Relaxed structures: F-43m ZnTe(110) on I-43m Li3NbO4(110)

2 cells of ZnTe(110) on 1 of Li3NbO4(110), with [1-12] along [1-1-1]; the film is strained by −2.9% and −2.9% in the plane and +2.3% along its normal. The learned potential PET-MAD placed the film on the substrate, for up to three pairs of terminations. DFT then relaxed up to 6 Å on each side of the interface, with the rest of the substrate held and the rest of the film rigid, and the same atoms of each slab alone.

The strained slab of F-43m ZnTe(110) alone (18 Te and 18 Zn atoms), relaxed in r2SCAN+rVV10:
36
Lattice="7.2394 0 0 -2.4131 6.8254 0 0 0 32" pbc="T T F"
Te 0.244 1.122 6.972
Te 2.658 4.534 6.973
Zn 2.459 2.113 7.748
Zn 4.872 5.526 7.748
Zn 6.498 1.813 9.301
Zn 1.672 5.226 9.302
Te 4.02 1.006 9.455
Te -0.806 4.418 9.455
Te 0.375 1.02 11.577
Zn 2.84 1.837 11.638
Te 2.788 4.433 11.577
Zn 5.254 5.249 11.638
Te 4.015 1.005 13.801
Zn 6.474 1.826 13.801
Te -0.811 4.417 13.801
Zn 1.648 5.239 13.801
Te 0.396 1.005 16.002
Zn 2.854 1.826 16.002
Te 2.809 4.417 16.002
Zn 5.267 5.239 16.002
Te 4.015 1.005 18.203
Zn 6.474 1.826 18.203
Te -0.811 4.417 18.203
Zn 1.648 5.239 18.203
Te 0.377 1.019 20.426
Zn 2.843 1.835 20.366
Te 2.79 4.432 20.426
Zn 5.256 5.247 20.366
Te 4.024 1.003 22.552
Te -0.802 4.416 22.552
Zn 6.5 1.811 22.702
Zn 1.674 5.224 22.702
Zn 2.46 2.112 24.258
Zn 4.873 5.525 24.258
Te 0.245 1.12 25.028
Te 2.658 4.533 25.028

The interface (36 Li, 12 Nb, 48 O, 18 Te and 18 Zn atoms), relaxed in r2SCAN+rVV10:
132
Lattice="7.2394 0 0 -2.4131 6.8254 0 0 0 51.2" pbc="T T F"
O 3.216 6.815 6.848
O 5.431 4.888 6.894
Li 6.671 1.458 6.994
Li 4.472 3.32 7.108
Nb 4.211 5.742 7.941
Li 4.392 0.556 8.242
O 5.565 2.392 8.244
O 3.159 4.171 8.231
O 0.609 0.812 8.347
Li -0.544 4.406 8.268
O 0.627 5.96 8.401
Li 1.978 2.725 8.569
O 2.998 1.633 9.716
O 0.575 3.329 9.692
Li 1.823 4.974 9.671
O -1.812 5.27 9.713
Nb -0.34 6.806 9.692
O 3.213 6.784 9.698
Nb -0.649 1.885 9.755
Li 4.117 3.282 9.777
O 0.531 0.796 11.073
O 5.476 2.506 11.123
Li 1.913 2.681 11.179
O 3.077 4.331 11.171
O 0.527 6.028 11.177
Li 4.148 0.908 11.347
Li -0.5 4.287 11.332
Nb 4.143 5.862 11.371
Li 4.315 3.306 12.577
Li 1.679 5.17 12.577
O 5.393 5.163 12.59
O 3.07 6.805 12.59
O 2.979 1.75 12.741
O 0.657 3.392 12.741
Li 6.505 1.757 12.754
Li -0.512 6.719 12.754
Li 4.315 0.83 14.007
Nb 1.733 2.45 13.954
Li -0.655 4.345 14.007
O 0.657 0.929 14.163
O 5.36 2.591 14.198
O 0.657 5.917 14.198
Li 4.315 6.102 14.191
O 2.963 4.191 14.273
Li 6.584 1.549 15.621
O 2.963 1.856 15.621
O 0.762 3.413 15.621
Nb 4.455 3.413 15.621
O 5.36 5.055 15.621
Nb 1.733 5.338 15.621
Li -0.734 6.724 15.621
O 2.979 6.738 15.621
O 5.36 2.591 17.043
O 2.963 4.191 16.969
O 0.657 5.917 17.043
O 0.657 0.929 17.078
Li 4.315 6.102 17.05
Li 4.315 0.83 17.235
Li -0.655 4.345 17.235
Nb 1.733 2.45 17.288
O 2.979 1.75 18.501
Li 6.505 1.757 18.488
O 0.657 3.392 18.501
Li -0.512 6.719 18.488
Li 4.315 3.306 18.665
Li 1.679 5.17 18.665
O 5.393 5.163 18.652
O 3.07 6.805 18.652
Li 4.143 0.918 19.892
Li -0.513 4.277 19.938
Nb 4.147 5.862 19.868
O 5.479 2.492 20.132
Li 1.901 2.689 20.08
O 3.079 4.332 20.075
O 0.528 6.039 20.068
O 0.52 0.795 20.174
O 2.964 1.655 21.519
Nb -0.659 1.866 21.516
Li 4.118 3.259 21.476
O -1.796 5.265 21.502
O 0.564 3.315 21.595
Li 1.838 5.003 21.568
Nb -0.337 6.817 21.555
O 3.213 6.752 21.572
Li 1.979 2.717 22.747
O 0.66 5.981 22.834
O 0.59 0.786 22.901
O 5.507 2.307 22.996
O 3.174 4.193 23.005
Li -0.426 4.401 22.97
Li 4.388 0.576 23.106
Nb 4.25 5.728 23.266
Li 4.491 3.312 24.186
O -1.729 4.89 24.213
Li 6.667 1.493 24.372
O 3.297 6.722 24.564
Te 0.242 6.226 26.335
Zn 2.747 6.793 26.492
Te 5.162 2.596 26.658
Zn 0.098 3.844 27.145
Zn 1.706 0.019 28.673
Te 4.034 6.049 28.682
Te 1.622 2.643 28.826
Zn 4.077 3.48 28.869
Zn 5.301 0.01 30.919
Te 0.398 6.078 30.942
Te 5.253 2.612 31.01
Zn 0.451 3.488 31.005
Zn 1.662 0.05 33.168
Te 1.617 2.641 33.168
Zn 4.075 3.463 33.168
Te 4.03 6.054 33.168
Zn 5.282 0.05 35.369
Te 5.237 2.641 35.369
Zn 0.456 3.463 35.369
Te 0.41 6.054 35.369
Zn 1.662 0.05 37.569
Te 1.617 2.641 37.569
Zn 4.075 3.463 37.569
Te 4.03 6.054 37.569
Zn 5.27 0.059 39.733
Zn 0.444 3.471 39.733
Te 5.217 2.656 39.793
Te 0.391 6.068 39.793
Te 1.625 2.64 41.918
Te 4.038 6.053 41.918
Zn 1.689 0.035 42.069
Zn 4.102 3.448 42.069
Zn 4.888 0.336 43.625
Zn 0.061 3.749 43.625
Te 5.086 2.757 44.395
Te 0.259 6.169 44.395
